Relaxed surfaces of GaIr2O6 (P321)

Miller indices refer to the conventional cell with roughly a = 8.8 Å, c = 4.3 Å. A slab's termination, or an adsorbate's site, needn't be the most stable one. Unless it was free, the lattice is the bulk crystal's, which may come from another functional.

A (10-10) slab with O added as an adsorbate (Ga12Ir24O73, net moment 1.8 μB), relaxed in RPBE with the first 54 atoms held:
109
Lattice="8.6855 0 0 0 8.7806 0 0 0 28.8907" pbc="T T F"
O 0.935 1.45 5.853
O 5.278 1.45 5.853
O 1.558 7.196 5.892
O 5.901 7.196 5.892
O 1.167 4.324 6.104
O 5.51 4.324 6.104
Ga 1.997 0.081 6.741
Ga 6.339 0.081 6.741
Ir 0.168 2.879 6.815
Ir 4.511 2.879 6.815
Ir 2.153 5.783 7.011
Ir 6.496 5.783 7.011
O 3.149 1.512 7.558
O 7.491 1.512 7.558
O 3.358 4.322 7.729
O 7.701 4.322 7.729
O 3.273 7.351 7.694
O 7.615 7.351 7.694
O 1.105 0.121 8.482
O 5.448 0.121 8.482
O 0.99 2.938 8.615
O 5.333 2.938 8.615
O 1.063 5.898 8.642
O 5.405 5.898 8.642
Ir 2.181 1.563 9.359
Ir 6.524 1.563 9.359
Ga 4.262 4.406 9.445
Ga 8.605 4.406 9.445
Ir 0.004 7.441 9.358
Ir 4.347 7.441 9.358
O 3.243 0.114 10.211
O 7.586 0.114 10.211
O 3.31 5.907 10.188
O 7.653 5.907 10.188
O 3.309 2.939 10.314
O 7.652 2.939 10.314
O 1.149 7.358 11.037
O 5.492 7.358 11.037
O 1.167 1.478 11.136
O 5.509 1.478 11.136
O 1.014 4.337 11.082
O 5.357 4.337 11.082
Ir 2.166 5.798 11.835
Ir 6.509 5.798 11.835
Ga 2.19 8.777 11.919
Ga 6.532 8.777 11.919
Ir 0.008 2.86 12.024
Ir 4.351 2.86 12.024
O 3.236 7.257 12.667
O 7.579 7.257 12.667
O 3.195 4.319 12.773
O 7.537 4.319 12.773
O 3.257 1.375 12.877
O 7.6 1.375 12.877
O 1.098 5.771 13.516
O 5.449 5.767 13.518
O 1.16 8.704 13.624
O 5.502 8.711 13.614
O 1.116 2.863 13.725
O 5.465 2.865 13.721
Ir 4.35 7.248 14.363
Ir 0.002 7.258 14.375
Ga 2.164 4.388 14.468
Ga 6.517 4.38 14.47
Ir 2.177 1.4 14.562
Ir 6.534 1.407 14.553
O 7.563 2.961 15.346
O 3.183 5.876 15.255
O 7.546 5.87 15.258
O 3.336 8.72 15.303
O 7.683 8.729 15.312
O 3.195 2.964 15.355
O 1.018 7.328 16.111
O 5.405 7.336 16.069
O 1.03 1.481 16.217
O 5.38 1.524 16.182
O 1.123 4.498 16.175
O 5.463 4.507 16.16
Ga 4.434 0.02 16.923
Ir 0.023 3.038 17.028
Ir 4.353 3.062 17.013
Ir 2.17 5.959 17.029
Ir 6.532 5.963 17.013
Ga 0.027 8.754 17.008
O 3.312 1.519 17.744
O 7.619 1.514 17.729
O 3.358 7.353 17.771
O 3.257 4.521 17.894
O 7.604 4.507 17.873
O 7.684 7.32 17.896
O 5.369 8.728 18.615
O 1.099 2.96 18.688
O 5.44 2.981 18.656
O 1.008 8.774 18.729
O 1.198 5.881 18.839
O 5.52 5.907 18.772
Ir 2.253 1.425 19.387
Ir 6.537 1.406 19.37
Ir 4.23 7.294 19.547
Ga 6.719 4.498 19.611
Ga 2.378 4.515 19.652
Ir 8.648 7.33 19.729
O 3.277 8.758 20.263
O 7.447 8.751 20.304
O 7.121 2.833 20.474
O 2.821 2.851 20.491
O 3.473 5.872 20.516
O 7.656 5.873 20.508
O 1.02 7.457 21.159

A (10-10) slab with O2H added as an adsorbate (Ga12HIr24O74, net moment 2.9 μB), relaxed in RPBE with the first 54 atoms held:
111
Lattice="8.6855 0 0 0 8.7806 0 0 0 28.8907" pbc="T T F"
O 0.935 1.45 5.853
O 5.278 1.45 5.853
O 1.558 7.196 5.892
O 5.901 7.196 5.892
O 1.167 4.324 6.104
O 5.51 4.324 6.104
Ga 1.997 0.081 6.741
Ga 6.339 0.081 6.741
Ir 0.168 2.879 6.815
Ir 4.511 2.879 6.815
Ir 2.153 5.783 7.011
Ir 6.496 5.783 7.011
O 3.149 1.512 7.558
O 7.491 1.512 7.558
O 3.358 4.322 7.729
O 7.701 4.322 7.729
O 3.273 7.351 7.694
O 7.615 7.351 7.694
O 1.105 0.121 8.482
O 5.448 0.121 8.482
O 0.99 2.938 8.615
O 5.333 2.938 8.615
O 1.063 5.898 8.642
O 5.405 5.898 8.642
Ir 2.181 1.563 9.359
Ir 6.524 1.563 9.359
Ga 4.262 4.406 9.445
Ga 8.605 4.406 9.445
Ir 0.004 7.441 9.358
Ir 4.347 7.441 9.358
O 3.243 0.114 10.211
O 7.586 0.114 10.211
O 3.31 5.907 10.188
O 7.653 5.907 10.188
O 3.309 2.939 10.314
O 7.652 2.939 10.314
O 1.149 7.358 11.037
O 5.492 7.358 11.037
O 1.167 1.478 11.136
O 5.509 1.478 11.136
O 1.014 4.337 11.082
O 5.357 4.337 11.082
Ir 2.166 5.798 11.835
Ir 6.509 5.798 11.835
Ga 2.19 8.777 11.919
Ga 6.532 8.777 11.919
Ir 0.008 2.86 12.024
Ir 4.351 2.86 12.024
O 3.236 7.257 12.667
O 7.579 7.257 12.667
O 3.195 4.319 12.773
O 7.537 4.319 12.773
O 3.257 1.375 12.877
O 7.6 1.375 12.877
O 1.096 5.767 13.513
O 5.451 5.77 13.518
O 1.153 8.706 13.617
O 5.503 8.714 13.617
O 1.112 2.866 13.725
O 5.467 2.87 13.72
Ir 0.006 7.249 14.367
Ir 4.358 7.248 14.37
Ga 2.154 4.39 14.472
Ga 6.522 4.381 14.471
Ir 2.174 1.402 14.555
Ir 6.533 1.412 14.554
O 3.182 5.87 15.25
O 7.547 5.866 15.251
O 3.325 8.717 15.298
O 7.671 8.718 15.305
O 3.181 2.964 15.356
O 7.56 2.961 15.369
O 1.033 7.323 16.095
O 5.396 7.332 16.084
O 1.03 1.489 16.215
O 5.368 1.529 16.173
O 1.124 4.501 16.195
O 5.466 4.517 16.155
Ga 4.376 0.061 16.93
Ir 4.341 3.065 16.998
Ir 2.184 5.959 17.034
Ir 6.543 5.954 17.021
Ga 0.03 8.757 16.951
Ir 0.031 3.033 17.059
O 7.664 1.503 17.799
O 3.315 1.564 17.804
O 3.397 7.334 17.763
O 3.271 4.54 17.89
O 7.619 4.518 17.912
O 7.724 7.295 17.858
O 5.422 3.056 18.587
O 1.049 8.743 18.635
O 5.384 8.752 18.574
O 1.097 2.935 18.737
O 5.611 5.918 18.819
O 1.286 5.92 18.883
Ir 6.437 1.554 19.293
Ir 2.173 1.361 19.498
Ir 4.306 7.296 19.522
Ir 0.065 7.373 19.628
Ga 2.505 4.49 19.684
Ga 6.869 4.643 19.725
O 7.388 0.019 20.335
O 3.353 8.716 20.252
O 2.929 2.848 20.496
O 7.021 2.922 20.49
O 3.548 5.886 20.526
O 7.846 5.972 20.622
H 7.845 0.433 21.097
O 1.168 0.76 21.138
O 1.035 8.142 21.229

A (10-10) slab with O2H added as an adsorbate (Ga12HIr24O74, net moment 1.1 μB), relaxed in RPBE with the first 54 atoms held:
111
Lattice="8.6855 0 0 0 8.7806 0 0 0 28.8907" pbc="T T F"
O 0.935 1.45 5.853
O 5.278 1.45 5.853
O 1.558 7.196 5.892
O 5.901 7.196 5.892
O 1.167 4.324 6.104
O 5.51 4.324 6.104
Ga 1.997 0.081 6.741
Ga 6.339 0.081 6.741
Ir 0.168 2.879 6.815
Ir 4.511 2.879 6.815
Ir 2.153 5.783 7.011
Ir 6.496 5.783 7.011
O 3.149 1.512 7.558
O 7.491 1.512 7.558
O 3.358 4.322 7.729
O 7.701 4.322 7.729
O 3.273 7.351 7.694
O 7.615 7.351 7.694
O 1.105 0.121 8.482
O 5.448 0.121 8.482
O 0.99 2.938 8.615
O 5.333 2.938 8.615
O 1.063 5.898 8.642
O 5.405 5.898 8.642
Ir 2.181 1.563 9.359
Ir 6.524 1.563 9.359
Ga 4.262 4.406 9.445
Ga 8.605 4.406 9.445
Ir 0.004 7.441 9.358
Ir 4.347 7.441 9.358
O 3.243 0.114 10.211
O 7.586 0.114 10.211
O 3.31 5.907 10.188
O 7.653 5.907 10.188
O 3.309 2.939 10.314
O 7.652 2.939 10.314
O 1.149 7.358 11.037
O 5.492 7.358 11.037
O 1.167 1.478 11.136
O 5.509 1.478 11.136
O 1.014 4.337 11.082
O 5.357 4.337 11.082
Ir 2.166 5.798 11.835
Ir 6.509 5.798 11.835
Ga 2.19 8.777 11.919
Ga 6.532 8.777 11.919
Ir 0.008 2.86 12.024
Ir 4.351 2.86 12.024
O 3.236 7.257 12.667
O 7.579 7.257 12.667
O 3.195 4.319 12.773
O 7.537 4.319 12.773
O 3.257 1.375 12.877
O 7.6 1.375 12.877
O 1.098 5.77 13.515
O 5.449 5.766 13.519
O 1.162 8.705 13.623
O 5.501 8.711 13.614
O 1.117 2.865 13.725
O 5.463 2.866 13.721
Ir 4.351 7.249 14.364
Ir 0.005 7.257 14.372
Ga 2.162 4.391 14.471
Ga 6.517 4.378 14.471
Ir 2.18 1.403 14.561
Ir 6.532 1.408 14.553
O 7.548 5.87 15.248
O 3.183 5.874 15.259
O 3.336 8.72 15.305
O 7.683 8.732 15.304
O 3.196 2.966 15.353
O 7.562 2.962 15.35
O 1.024 7.327 16.106
O 5.403 7.331 16.069
O 1.035 1.493 16.217
O 5.379 1.522 16.185
O 1.119 4.5 16.182
O 5.47 4.499 16.174
Ga 4.432 0.017 16.929
Ir 0.019 3.043 17.04
Ir 4.345 3.056 17.013
Ir 2.168 5.956 17.036
Ir 6.539 5.965 17.007
Ga 0.036 8.775 16.982
O 3.308 1.509 17.744
O 7.613 1.517 17.735
O 3.368 7.342 17.776
O 3.25 4.515 17.899
O 7.611 4.522 17.897
O 7.682 7.347 17.851
O 5.367 8.717 18.629
O 1.098 2.957 18.703
O 5.419 2.963 18.68
O 1.015 8.757 18.703
O 5.55 5.909 18.785
O 1.209 5.896 18.869
Ir 2.245 1.412 19.395
Ir 6.551 1.367 19.394
Ga 6.596 4.411 19.562
Ir 4.227 7.287 19.557
Ir 8.648 7.331 19.647
Ga 2.393 4.491 19.66
O 3.262 8.745 20.279
O 7.484 8.733 20.316
O 2.823 2.833 20.507
O 7.119 2.81 20.491
O 3.51 5.837 20.513
O 7.56 5.806 20.572
H 8.139 5.534 21.324
O 0.974 7.385 21.36
O 0.993 6.297 22.083

A (10-10) slab with CO added as an adsorbate (CGa12Ir24O73, net moment 0.8 μB), relaxed in RPBE with the first 84 atoms held:
110
Lattice="8.6855 0 0 0 8.7806 0 0 0 28.8907" pbc="T T F"
O 0.935 1.45 5.853
O 5.278 1.45 5.853
O 1.558 7.196 5.892
O 5.901 7.196 5.892
O 1.167 4.324 6.104
O 5.51 4.324 6.104
Ga 1.997 0.081 6.741
Ga 6.339 0.081 6.741
Ir 0.168 2.879 6.815
Ir 4.511 2.879 6.815
Ir 2.153 5.783 7.011
Ir 6.496 5.783 7.011
O 3.149 1.512 7.558
O 7.491 1.512 7.558
O 3.358 4.322 7.729
O 7.701 4.322 7.729
O 3.273 7.351 7.694
O 7.615 7.351 7.694
O 1.105 0.121 8.482
O 5.448 0.121 8.482
O 0.99 2.938 8.615
O 5.333 2.938 8.615
O 1.063 5.898 8.642
O 5.405 5.898 8.642
Ir 2.181 1.563 9.359
Ir 6.524 1.563 9.359
Ga 4.262 4.406 9.445
Ga 8.605 4.406 9.445
Ir 0.004 7.441 9.358
Ir 4.347 7.441 9.358
O 3.243 0.114 10.211
O 7.585 0.114 10.211
O 3.31 5.907 10.188
O 7.653 5.907 10.188
O 3.309 2.939 10.314
O 7.652 2.939 10.314
O 1.149 7.358 11.037
O 5.492 7.358 11.037
O 1.167 1.478 11.136
O 5.509 1.478 11.136
O 1.014 4.337 11.082
O 5.357 4.337 11.082
Ir 2.166 5.798 11.835
Ir 6.509 5.798 11.835
Ga 2.19 8.777 11.919
Ga 6.532 8.777 11.919
Ir 0.008 2.86 12.024
Ir 4.351 2.86 12.024
O 3.236 7.257 12.667
O 7.579 7.257 12.667
O 3.195 4.319 12.773
O 7.537 4.319 12.773
O 3.257 1.375 12.877
O 7.6 1.375 12.877
O 1.098 5.766 13.514
O 5.441 5.766 13.514
O 1.161 8.709 13.618
O 5.503 8.709 13.618
O 1.119 2.866 13.724
O 5.462 2.866 13.724
Ir 0.005 7.25 14.367
Ir 4.347 7.25 14.367
Ga 2.166 4.386 14.472
Ga 6.508 4.386 14.472
Ir 2.189 1.407 14.556
Ir 6.532 1.407 14.556
O 3.189 5.868 15.255
O 7.531 5.868 15.255
O 3.341 8.727 15.31
O 7.684 8.727 15.31
O 3.207 2.968 15.353
O 7.55 2.968 15.353
O 1.046 7.33 16.078
O 5.389 7.33 16.078
O 1.046 1.517 16.203
O 5.389 1.517 16.203
O 1.113 4.504 16.179
O 5.455 4.504 16.179
Ga 0.093 0.016 16.947
Ga 4.435 0.016 16.947
Ir 0.009 3.051 17.033
Ir 4.352 3.051 17.033
Ir 2.174 5.953 17.032
Ir 6.516 5.953 17.032
O 3.285 1.518 17.733
O 7.649 1.512 17.746
O 3.355 7.338 17.846
O 7.699 7.349 17.778
O 3.244 4.505 17.892
O 7.599 4.515 17.905
O 1.021 8.731 18.643
O 1.083 2.976 18.673
O 5.433 2.967 18.683
O 5.376 8.765 18.685
O 1.172 5.913 18.8
O 5.56 5.879 18.838
Ir 2.197 1.417 19.368
Ir 6.575 1.439 19.386
Ir 8.562 7.298 19.561
Ga 2.389 4.524 19.65
Ga 6.736 4.519 19.661
Ir 4.313 7.348 19.697
O 3.171 0.058 20.329
O 7.58 8.76 20.282
O 2.774 2.841 20.478
O 7.131 2.858 20.515
O 3.342 5.854 20.554
O 7.788 5.882 20.551
C 5.183 7.435 21.363
O 5.597 7.466 22.434
